Relaxed structures: P63/m Ti3Se4(10-10) on Fm-3m NaBr(110)

3 cells of Ti3Se4(10-10) on 4 of NaBr(110), with [0001] along [1-1-1]; the film is strained by −2.4% and −4.7% in the plane and +2.4% along its normal. The learned potential PET-MAD placed the film on the substrate, for up to three pairs of terminations. DFT then relaxed up to 6 Å on each side of the interface, with the rest of the substrate held and the rest of the film rigid, and the same atoms of each slab alone.

The interface (36 Br, 36 Na, 48 Se and 36 Ti atoms), relaxed in r2SCAN+rVV10:
156
Lattice="8.3299 5.8901 0 -8.3299 5.8901 0 0 0 48" pbc="T T F"
Br -4.158 2.943 6.639
Br 0.007 2.943 6.639
Br -4.158 8.834 6.639
Br 0.007 8.834 6.639
Na -4.169 5.89 6.868
Na -0.004 5.89 6.868
Na 4.161 5.89 6.868
Na 8.326 5.89 6.868
Na -2.075 2.946 8.671
Na 2.09 2.946 8.671
Na -2.075 8.836 8.671
Na 2.09 8.836 8.671
Br -6.249 5.889 8.8
Br -2.084 5.889 8.8
Br 2.081 5.889 8.8
Br 6.246 5.889 8.8
Br -4.164 2.944 10.832
Br 0.001 2.944 10.832
Br -4.164 8.834 10.832
Br 0.001 8.834 10.832
Na -4.168 5.889 10.883
Na -0.003 5.889 10.883
Na 4.162 5.889 10.883
Na 8.327 5.889 10.883
Na -2.082 2.945 12.936
Na 2.082 2.945 12.936
Br -6.247 5.89 12.936
Br -2.083 5.89 12.936
Br 2.083 5.89 12.936
Br 6.247 5.89 12.936
Na -2.083 8.835 12.936
Na 2.083 8.835 12.936
Na 0 0 15.018
Br -4.165 2.945 15.018
Br 0 2.945 15.018
Br 4.165 2.945 15.018
Na -4.165 5.89 15.018
Na 0 5.89 15.018
Na 4.165 5.89 15.018
Br 0 8.835 15.018
Na -2.082 2.945 17.101
Na 2.082 2.945 17.101
Br -6.247 5.89 17.101
Br -2.083 5.89 17.101
Br 2.083 5.89 17.101
Br 6.247 5.89 17.101
Na -2.083 8.835 17.101
Na 2.083 8.835 17.101
Br -0.034 2.963 19.149
Na 4.194 5.85 19.136
Na -8.245 5.883 19.18
Na -0.099 5.928 19.212
Br -4.118 8.814 19.186
Br -0.007 8.845 19.163
Br 4.164 8.822 19.22
Na -4.114 5.893 19.27
Na 2.05 2.92 21.1
Br 1.995 5.901 21.141
Na -2.126 2.978 21.245
Br 6.418 5.889 21.2
Na 2.071 8.849 21.255
Br -6.12 5.882 21.376
Na -1.97 8.819 21.44
Br -2.143 5.883 21.531
Na 4.194 6.03 22.784
Br -0.021 2.873 23.153
Br 3.914 3.311 23.162
Br 0.214 8.608 23.302
Na 0.295 11.439 23.477
Na 0.11 5.841 23.565
Br -3.81 2.759 23.685
Na -4.245 6.386 24.049
Se 6.7 5.01 25.506
Ti 5.727 7.207 25.525
Ti 0.331 2.517 25.662
Ti 3.776 4.382 25.657
Se -6.532 6.456 25.926
Se -3.414 8.173 26.334
Se 1.397 4.499 26.685
Se 3.922 6.542 27.009
Se -1.644 2.805 27.122
Ti -0.253 0.617 27.495
Ti 2.751 2.452 27.586
Ti 5.413 4.457 27.683
Se 1.082 10.577 29.119
Se -4.447 6.602 29.176
Se -1.647 8.603 29.189
Se 0.849 2.112 29.337
Se 3.606 4.059 29.416
Se 6.383 6.07 29.4
Ti -1.62 2.681 29.724
Se -4.068 3.148 29.678
Ti 1.168 4.62 29.694
Se -1.264 5.14 29.675
Ti 3.904 6.57 29.723
Se 1.48 7.085 29.663
Ti -5.425 5.038 30.846
Ti -2.624 7.01 30.851
Ti 0.173 8.995 30.856
Ti 0.093 0.251 30.982
Ti 2.854 2.183 30.999
Ti 5.633 4.162 31.009
Ti -3.675 2.602 32.15
Ti -0.898 4.565 32.15
Ti 1.878 6.529 32.15
Se -1.245 2.111 32.176
Se 1.532 4.074 32.176
Se 4.309 6.037 32.176
Se -3.372 5.132 32.404
Se -0.595 7.095 32.404
Se 2.181 9.059 32.404
Se -6.432 6.502 32.703
Se -3.656 8.465 32.703
Se -0.879 10.428 32.703
Ti -5.184 4.744 34.19
Ti -2.407 6.708 34.19
Ti 0.369 8.671 34.19
Se -3.746 2.71 34.812
Se -0.97 4.673 34.812
Se 1.807 6.637 34.812
Se -4.363 6.531 35.763
Se -1.586 8.495 35.763
Se 1.191 10.458 35.763
Ti -2.923 4.498 36.387
Ti -0.146 6.462 36.387
Ti 2.63 8.425 36.387
Se -1.721 2.796 38.017
Se 1.055 4.759 38.017
Se 3.832 6.723 38.017
Se -4.782 4.182 38.146
Se -2.005 6.145 38.146
Se 0.771 8.108 38.146
Se 1.383 1.35 38.178
Se 4.159 3.313 38.178
Se 6.936 5.277 38.178
Ti -4.486 6.707 38.361
Ti -1.709 8.671 38.361
Ti 1.067 10.634 38.361
Ti 0.132 3.119 39.702
Ti 2.909 5.082 39.702
Ti 5.686 7.045 39.702
Ti -2.792 4.309 39.768
Ti -0.015 6.273 39.768
Ti 2.761 8.236 39.768
Ti -6.56 6.699 40.545
Ti -3.784 8.662 40.545
Ti -1.007 10.626 40.545
Se -4.135 6.212 40.9
Se -1.358 8.175 40.9
Se 1.419 10.138 40.9
Se -0.607 1.224 41.357
Se -3.725 2.685 41.396
Se 2.169 3.187 41.357
Se -0.949 4.648 41.396
Se 4.946 5.151 41.357
Se 1.828 6.611 41.396

The strained slab of P63/m Ti3Se4(10-10) alone (48 Se and 36 Ti atoms), relaxed in r2SCAN+rVV10:
84
Lattice="8.3299 5.8901 0 -8.3299 5.8901 0 0 0 28.8" pbc="T T F"
Ti 0.675 2.61 6.53
Ti 3.18 4.386 6.537
Ti 6.138 6.484 6.612
Se -6.43 6.491 6.772
Se -3.628 8.476 6.787
Se -0.861 10.421 6.812
Se -1.519 2.625 7.808
Se 3.958 6.467 7.762
Se 1.17 4.587 7.917
Ti -0.087 0.516 8.442
Ti 2.654 2.491 8.422
Ti 5.457 4.424 8.448
Se -4.411 6.611 9.999
Se -1.626 8.573 9.987
Se 1.141 10.532 9.99
Se 3.644 4.054 10.247
Se 6.422 6.017 10.242
Se 0.866 2.091 10.253
Ti -1.595 2.638 10.521
Se -4.034 3.128 10.496
Ti 1.171 4.606 10.535
Se -1.266 5.101 10.515
Ti 3.955 6.556 10.516
Se 1.521 7.067 10.512
Ti -5.373 5.023 11.679
Ti -2.592 6.997 11.682
Ti 0.179 8.959 11.684
Ti 0.113 0.207 11.837
Ti 2.887 2.177 11.841
Ti 5.668 4.134 11.835
Se -1.215 2.087 13.01
Ti -3.645 2.578 12.984
Se 1.562 4.05 13.01
Ti -0.868 4.541 12.984
Se 4.339 6.014 13.01
Ti 1.909 6.505 12.984
Se -3.342 5.108 13.238
Se -0.565 7.071 13.238
Se 2.211 9.035 13.238
Se -6.402 6.478 13.537
Se -3.625 8.441 13.537
Se -0.849 10.405 13.537
Ti -5.154 4.721 15.024
Ti -2.377 6.684 15.024
Ti 0.399 8.647 15.024
Se -3.716 2.686 15.646
Se -0.94 4.649 15.646
Se 1.837 6.613 15.646
Se -4.333 6.508 16.597
Se -1.556 8.471 16.597
Se 1.221 10.434 16.597
Ti -2.893 4.474 17.221
Ti -0.117 6.438 17.221
Ti 2.66 8.401 17.221
Se -1.691 2.772 18.851
Se 1.085 4.735 18.851
Se 3.862 6.699 18.851
Se 1.413 1.326 19.012
Se 4.189 3.289 19.012
Se -4.752 4.158 18.98
Se 6.966 5.253 19.012
Se -1.975 6.121 18.98
Se 0.801 8.085 18.98
Ti -4.456 6.683 19.195
Ti -1.679 8.647 19.195
Ti 1.097 10.61 19.195
Ti 0.162 3.095 20.536
Ti 2.939 5.058 20.536
Ti 5.716 7.022 20.536
Ti -2.762 4.285 20.602
Ti 0.015 6.249 20.602
Ti 2.791 8.212 20.602
Ti -6.53 6.675 21.379
Ti -3.754 8.638 21.379
Ti -0.977 10.602 21.379
Se -4.105 6.188 21.734
Se -1.328 8.151 21.734
Se 1.449 10.114 21.734
Se -0.577 1.2 22.191
Se -3.695 2.661 22.23
Se 2.199 3.164 22.191
Se -0.918 4.624 22.23
Se 4.976 5.127 22.191
Se 1.858 6.587 22.23

The interface (36 Br, 36 Na, 48 Se and 36 Ti atoms), relaxed in r2SCAN+rVV10:
156
Lattice="8.3299 5.8901 0 -8.3299 5.8901 0 0 0 50.4" pbc="T T F"
Br -4.158 2.943 7.671
Br 0.007 2.943 7.671
Br -4.158 8.834 7.671
Br 0.007 8.834 7.671
Na -4.169 5.89 7.9
Na -0.004 5.89 7.9
Na 4.161 5.89 7.9
Na 8.326 5.89 7.9
Na -2.075 2.946 9.704
Na 2.09 2.946 9.704
Na -2.075 8.836 9.704
Na 2.09 8.836 9.704
Br -6.249 5.889 9.832
Br -2.084 5.889 9.832
Br 2.081 5.889 9.832
Br 6.246 5.889 9.832
Br -4.164 2.944 11.864
Br 0.001 2.944 11.864
Na -4.168 5.889 11.916
Na -0.003 5.889 11.916
Na 4.162 5.889 11.916
Na 8.327 5.889 11.916
Br -4.164 8.834 11.864
Br 0.001 8.834 11.864
Na -2.082 2.945 13.968
Na 2.082 2.945 13.968
Br -6.247 5.89 13.968
Br -2.083 5.89 13.968
Br 2.083 5.89 13.968
Br 6.247 5.89 13.968
Na -2.083 8.835 13.968
Na 2.083 8.835 13.968
Na 0 0 16.05
Br -4.165 2.945 16.05
Br 0 2.945 16.05
Br 4.165 2.945 16.05
Na -4.165 5.89 16.05
Na 0 5.89 16.05
Na 4.165 5.89 16.05
Br 0 8.835 16.05
Na -2.082 2.945 18.133
Na 2.082 2.945 18.133
Br -6.247 5.89 18.133
Br -2.083 5.89 18.133
Br 2.083 5.89 18.133
Br 6.247 5.89 18.133
Na -2.083 8.835 18.133
Na 2.083 8.835 18.133
Br 0.012 2.929 20.16
Na -4.163 5.881 20.208
Na 0.017 5.862 20.203
Na 4.157 5.889 20.221
Na 8.308 5.885 20.213
Br -4.15 8.826 20.209
Br 4.148 8.832 20.159
Br -0.026 8.82 20.275
Na -2.106 2.912 22.215
Na 2.168 2.91 22.29
Br -6.289 5.835 22.308
Br 6.205 5.827 22.335
Br -2.017 5.91 22.307
Na 2.042 8.812 22.3
Br 2.078 5.887 22.351
Na -2.125 8.822 22.411
Br 0.017 2.916 24.067
Br 4.132 8.774 24.12
Na -4.129 5.746 24.188
Na -0.059 0.138 24.32
Na 0.04 5.753 24.356
Na 4.136 5.826 24.439
Br -4.158 8.659 24.409
Br -0.186 9.059 24.797
Se -3.372 4.635 27.183
Se 2.502 5.134 27.167
Se -0.62 6.527 27.176
Se 5.307 7.101 27.198
Se 2.26 8.531 27.192
Se -0.301 3.211 27.298
Ti -0.182 8.986 27.645
Se -5.435 7.508 27.683
Se -2.648 9.482 27.672
Se 0.155 11.471 27.653
Ti -5.748 5.036 27.95
Ti -3.001 7.03 27.915
Ti 1.589 3.518 28.846
Ti 4.357 5.473 28.837
Ti 1.415 6.701 28.83
Ti -1.207 1.544 28.864
Ti -1.391 4.739 28.928
Ti 4.198 8.642 28.875
Se 0.13 8.503 30.133
Ti -5.083 7.041 30.204
Ti -2.313 9.004 30.181
Ti 0.474 10.974 30.178
Se -5.394 4.533 30.328
Se -2.622 6.518 30.313
Se 3.557 3.66 30.448
Se 6.335 5.613 30.45
Se 0.786 1.695 30.451
Se 3.258 7.011 30.545
Se -2.291 3.081 30.588
Se 0.503 5.069 30.554
Ti -1.062 1.355 32.207
Ti 1.714 3.319 32.207
Ti 4.491 5.282 32.207
Se -5.178 7.174 32.828
Se -2.401 9.138 32.828
Se 0.376 11.101 32.828
Se -0.241 3.142 33.779
Se 2.536 5.106 33.779
Se 5.312 7.069 33.779
Ti 1.199 1.109 34.404
Ti 3.975 3.073 34.404
Ti 6.752 5.036 34.404
Se -5.883 5.241 35.894
Se -3.106 7.205 35.894
Se -0.33 9.168 35.894
Se -0.611 0.724 36.19
Se 2.166 2.687 36.19
Se 4.942 4.65 36.19
Ti -0.307 3.254 36.446
Se -2.739 3.743 36.422
Ti 2.469 5.217 36.446
Se 0.037 5.706 36.422
Ti 5.246 7.18 36.446
Se 2.814 7.67 36.422
Ti -4.074 5.637 37.587
Ti -1.298 7.601 37.587
Ti 1.479 9.564 37.587
Ti -6.894 6.669 37.769
Ti -4.117 8.633 37.769
Ti -1.341 10.596 37.769
Se 0.107 2.667 38.916
Ti -2.322 3.16 38.873
Se 2.884 4.63 38.916
Ti 0.455 5.123 38.873
Se 5.66 6.593 38.916
Ti 3.232 7.087 38.873
Se -4.801 3.717 39.154
Se -2.024 5.681 39.154
Se 0.753 7.644 39.154
Se -5.084 7.056 39.454
Se -2.308 9.02 39.454
Se 0.469 10.983 39.454
Ti -3.844 5.306 40.973
Ti -1.067 7.269 40.973
Ti 1.71 9.233 40.973
Se -2.359 3.2 41.559
Se 0.417 5.163 41.559
Se 3.194 7.127 41.559
Se -5.851 5.201 42.572
Se -3.074 7.165 42.572
Se -0.298 9.128 42.572
Ti -4.488 3.267 42.796
Ti -1.711 5.23 42.796
Ti 1.065 7.193 42.796

The strained slab of P63/m Ti3Se4(10-10) alone (48 Se and 36 Ti atoms), relaxed in r2SCAN+rVV10:
84
Lattice="8.3299 5.8901 0 -8.3299 5.8901 0 0 0 28.8" pbc="T T F"
Se -0.274 3.166 6.604
Se -3.372 4.602 6.567
Se 2.503 5.13 6.604
Se -0.595 6.565 6.567
Se 5.279 7.093 6.604
Se 2.181 8.529 6.567
Se -5.411 7.488 7.072
Se -2.635 9.452 7.072
Se 0.142 11.415 7.072
Ti -5.749 5.023 7.326
Ti -2.973 6.987 7.326
Ti -0.196 8.95 7.326
Ti -1.192 1.523 8.231
Ti 1.585 3.487 8.231
Ti 4.361 5.45 8.231
Ti -1.369 4.709 8.262
Ti 1.408 6.673 8.262
Ti 4.184 8.636 8.262
Ti -5.081 7.017 9.602
Ti -2.304 8.98 9.602
Ti 0.473 10.944 9.602
Se -5.394 4.517 9.713
Se -2.617 6.48 9.713
Se 0.159 8.444 9.713
Se 0.783 1.673 9.847
Se 3.559 3.636 9.847
Se 6.336 5.599 9.847
Se -2.283 3.063 9.942
Se 0.494 5.027 9.942
Se 3.27 6.99 9.942
Ti -1.067 1.343 11.607
Ti 1.709 3.306 11.607
Ti 4.486 5.269 11.607
Se -5.183 7.162 12.228
Se -2.406 9.125 12.228
Se 0.37 11.088 12.228
Se -0.246 3.13 13.18
Se 2.53 5.093 13.18
Se 5.307 7.056 13.18
Ti 1.193 1.097 13.804
Ti 3.97 3.06 13.804
Ti 6.747 5.023 13.804
Se -5.888 5.229 15.294
Se -3.112 7.192 15.294
Se -0.335 9.155 15.294
Se -0.616 0.711 15.59
Se 2.161 2.674 15.59
Se 4.937 4.638 15.59
Ti -0.313 3.241 15.846
Se -2.745 3.73 15.822
Ti 2.464 5.204 15.846
Se 0.032 5.693 15.822
Ti 5.241 7.168 15.846
Se 2.809 7.657 15.822
Ti -4.08 5.625 16.987
Ti -1.303 7.588 16.987
Ti 1.474 9.551 16.987
Ti -6.899 6.657 17.169
Ti -4.123 8.62 17.169
Ti -1.346 10.583 17.169
Se 0.102 2.654 18.317
Ti -2.327 3.147 18.274
Se 2.879 4.617 18.317
Ti 0.45 5.111 18.274
Se 5.655 6.58 18.317
Ti 3.226 7.074 18.274
Se -4.806 3.705 18.554
Se -2.029 5.668 18.554
Se 0.747 7.631 18.554
Se -5.089 7.044 18.854
Se -2.313 9.007 18.854
Se 0.464 10.97 18.854
Ti -3.849 5.293 20.373
Ti -1.072 7.257 20.373
Ti 1.704 9.22 20.373
Se -2.364 3.187 20.96
Se 0.412 5.151 20.96
Se 3.189 7.114 20.96
Se -5.856 5.189 21.973
Se -3.08 7.152 21.973
Se -0.303 9.115 21.973
Ti -4.493 3.254 22.196
Ti -1.716 5.217 22.196
Ti 1.06 7.181 22.196

The interface (36 Br, 36 Na, 48 Se and 36 Ti atoms), relaxed in r2SCAN+rVV10:
156
Lattice="8.3299 5.8901 0 -8.3299 5.8901 0 0 0 51.2" pbc="T T F"
Br -4.158 2.943 6.824
Br 0.007 2.943 6.824
Br -4.158 8.834 6.824
Br 0.007 8.834 6.824
Na -4.169 5.89 7.053
Na -0.004 5.89 7.053
Na 4.161 5.89 7.053
Na 8.326 5.89 7.053
Na -2.075 2.946 8.856
Na 2.09 2.946 8.856
Na -2.075 8.836 8.856
Na 2.09 8.836 8.856
Br -6.249 5.889 8.985
Br -2.084 5.889 8.985
Br 2.081 5.889 8.985
Br 6.246 5.889 8.985
Br -4.164 2.944 11.017
Br 0.001 2.944 11.017
Br -4.164 8.834 11.017
Br 0.001 8.834 11.017
Na -4.168 5.889 11.069
Na -0.003 5.889 11.069
Na 4.162 5.889 11.069
Na 8.327 5.889 11.069
Na -2.082 2.945 13.121
Na 2.082 2.945 13.121
Br -6.247 5.89 13.121
Br -2.083 5.89 13.121
Br 2.083 5.89 13.121
Br 6.247 5.89 13.121
Na -2.083 8.835 13.121
Na 2.083 8.835 13.121
Na 0 0 15.203
Br -4.165 2.945 15.203
Br 0 2.945 15.203
Br 4.165 2.945 15.203
Na -4.165 5.89 15.203
Na 0 5.89 15.203
Na 4.165 5.89 15.203
Br 0 8.835 15.203
Na -2.082 2.945 17.286
Na 2.082 2.945 17.286
Br -6.247 5.89 17.286
Br -2.083 5.89 17.286
Br 2.083 5.89 17.286
Br 6.247 5.89 17.286
Na -2.083 8.835 17.286
Na 2.083 8.835 17.286
Na -4.163 5.892 19.338
Na 4.155 5.904 19.349
Br -4.162 2.948 19.386
Br 0.005 2.938 19.404
Br 4.142 2.955 19.39
Na -0.01 5.883 19.351
Br -0.005 8.827 19.371
Na 0.006 11.77 19.352
Br -6.204 5.898 21.443
Br -2.11 5.883 21.45
Br 6.243 5.896 21.428
Br 2.044 5.884 21.464
Na -2.167 8.835 21.505
Na 2.1 8.836 21.528
Na -2.064 2.938 21.57
Na 2.086 2.944 21.609
Na 0.047 0.091 23.361
Na 4.149 5.814 23.362
Na -0.06 5.912 23.412
Br -0.085 8.989 23.419
Na -4.164 5.83 23.458
Br 4.181 8.693 23.586
Br 0.006 2.957 23.651
Br -4.161 8.821 23.686
Se -2.106 5.605 25.829
Se -5.847 5.056 26.034
Se 1.107 7.329 26.022
Ti -0.817 6.931 27.39
Ti -3.851 5.17 27.481
Ti 1.814 9.102 27.507
Se -2.628 3.45 28.912
Se 0.227 5.354 28.949
Se 3.018 7.409 28.963
Se -2.887 6.874 29.087
Se -0.148 8.824 29.066
Se -5.64 4.836 29.288
Se 0.57 1.931 29.422
Se 3.349 3.897 29.411
Se 6.143 5.873 29.413
Ti -5.347 7.327 29.631
Ti -2.568 9.334 29.648
Ti 0.25 11.281 29.658
Ti -0.793 3.809 30.625
Ti 2.039 5.799 30.628
Ti -0.821 6.865 30.739
Ti 4.822 7.754 30.656
Ti -3.576 4.92 30.788
Ti 1.921 8.816 30.793
Ti 0.971 1.381 31.928
Ti 3.747 3.352 31.919
Ti 6.521 5.302 31.92
Se -4.905 6.765 32.044
Se -2.132 8.709 32.031
Se 0.634 10.675 32.063
Se -1.494 1.926 32.193
Se 1.27 3.9 32.175
Se 4.056 5.858 32.189
Se -4.561 3.311 32.472
Se -1.784 5.275 32.472
Se 0.992 7.238 32.472
Ti -0.536 3.518 33.96
Ti 2.24 5.481 33.96
Ti 5.017 7.444 33.96
Se 0.901 1.483 34.581
Se 3.678 3.446 34.581
Se 6.455 5.41 34.581
Se -2.492 3.341 35.533
Se 0.285 5.304 35.533
Se 3.062 7.268 35.533
Ti -1.052 1.308 36.157
Ti 1.724 3.272 36.157
Ti 4.501 5.235 36.157
Se -5.357 7.403 37.647
Se -2.58 9.367 37.647
Se 0.196 11.33 37.647
Se -0.085 2.886 37.943
Se 2.692 4.849 37.943
Se 5.468 6.813 37.943
Ti -2.549 3.43 38.223
Se -4.99 3.942 38.175
Ti 0.228 5.394 38.223
Se -2.213 5.905 38.175
Ti 3.005 7.357 38.223
Se 0.563 7.868 38.175
Ti -6.327 5.83 39.381
Ti -3.55 7.793 39.381
Ti -0.774 9.757 39.381
Ti -0.817 0.977 39.502
Ti 1.96 2.94 39.502
Ti 4.736 4.904 39.502
Ti -4.562 3.34 40.493
Ti -1.785 5.303 40.493
Ti 0.992 7.267 40.493
Se -2.148 2.868 40.746
Se 0.629 4.831 40.746
Se 3.406 6.794 40.746
Se -4.219 5.798 41.06
Se -1.443 7.762 41.06
Se 1.334 9.725 41.06
Se 0.953 1.417 41.221
Se 3.73 3.381 41.221
Se 6.507 5.344 41.221
Ti -6.237 5.703 42.701
Ti -3.461 7.666 42.701
Ti -0.684 9.629 42.701
Se -4.988 6.882 44.391
Se -2.212 8.846 44.391
Se 0.565 10.809 44.391

The strained slab of P63/m Ti3Se4(10-10) alone (48 Se and 36 Ti atoms), relaxed in r2SCAN+rVV10:
84
Lattice="8.3299 5.8901 0 -8.3299 5.8901 0 0 0 32" pbc="T T F"
Se -4.95 3.787 6.714
Se -1.882 5.519 6.811
Se -0.044 8.653 6.798
Ti -3.663 5.014 8.33
Ti -0.997 7.098 8.394
Ti 1.749 9.086 8.387
Se -2.576 3.417 9.842
Se 0.216 5.451 9.843
Se 2.924 7.386 9.816
Se -5.689 4.921 10.037
Se -2.939 6.876 10.017
Se -0.125 8.798 10.16
Se 0.552 1.953 10.321
Se 3.339 3.924 10.322
Se 6.104 5.878 10.325
Ti -5.364 7.381 10.567
Ti -2.56 9.336 10.572
Ti 0.19 11.281 10.555
Ti -0.763 3.849 11.53
Ti 4.751 7.754 11.534
Ti 2.015 5.803 11.551
Ti -3.616 4.915 11.654
Ti -0.865 6.864 11.686
Ti 1.951 8.851 11.684
Ti 0.95 1.404 12.826
Ti 3.724 3.358 12.828
Ti 6.503 5.322 12.83
Se -4.928 6.762 12.949
Se -2.161 8.726 12.97
Se 0.627 10.703 12.957
Se -1.525 1.952 13.082
Se 1.256 3.912 13.092
Se 4.035 5.871 13.096
Se -4.584 3.33 13.379
Se -1.808 5.293 13.379
Se 0.969 7.256 13.379
Ti -0.56 3.536 14.867
Ti 2.217 5.499 14.867
Ti 4.994 7.463 14.867
Se 0.878 1.501 15.488
Se 3.655 3.465 15.488
Se 6.431 5.428 15.488
Se -2.515 3.36 16.44
Se 0.262 5.323 16.44
Se 3.038 7.286 16.44
Ti -1.075 1.327 17.064
Ti 1.701 3.29 17.064
Ti 4.478 5.253 17.064
Se -5.38 7.422 18.554
Se -2.604 9.385 18.554
Se 0.173 11.349 18.554
Se -0.108 2.904 18.85
Se 2.669 4.868 18.85
Se 5.445 6.831 18.85
Ti -2.572 3.449 19.13
Se -5.013 3.96 19.082
Ti 0.205 5.412 19.13
Se -2.237 5.923 19.082
Ti 2.982 7.375 19.13
Se 0.54 7.887 19.082
Ti -6.35 5.848 20.288
Ti -3.573 7.811 20.288
Ti -0.797 9.775 20.288
Ti -0.84 0.995 20.409
Ti 1.936 2.958 20.409
Ti 4.713 4.922 20.409
Ti -4.585 3.358 21.4
Ti -1.808 5.322 21.4
Ti 0.968 7.285 21.4
Se -2.171 2.886 21.653
Se 0.606 4.849 21.653
Se 3.382 6.813 21.653
Se -4.242 5.817 21.966
Se -1.466 7.78 21.966
Se 1.311 9.744 21.966
Se 0.93 1.436 22.128
Se 3.707 3.399 22.128
Se 6.484 5.362 22.128
Ti -6.261 5.721 23.608
Ti -3.484 7.684 23.608
Ti -0.707 9.648 23.608
Se -5.011 6.901 25.298
Se -2.235 8.864 25.298
Se 0.542 10.827 25.298
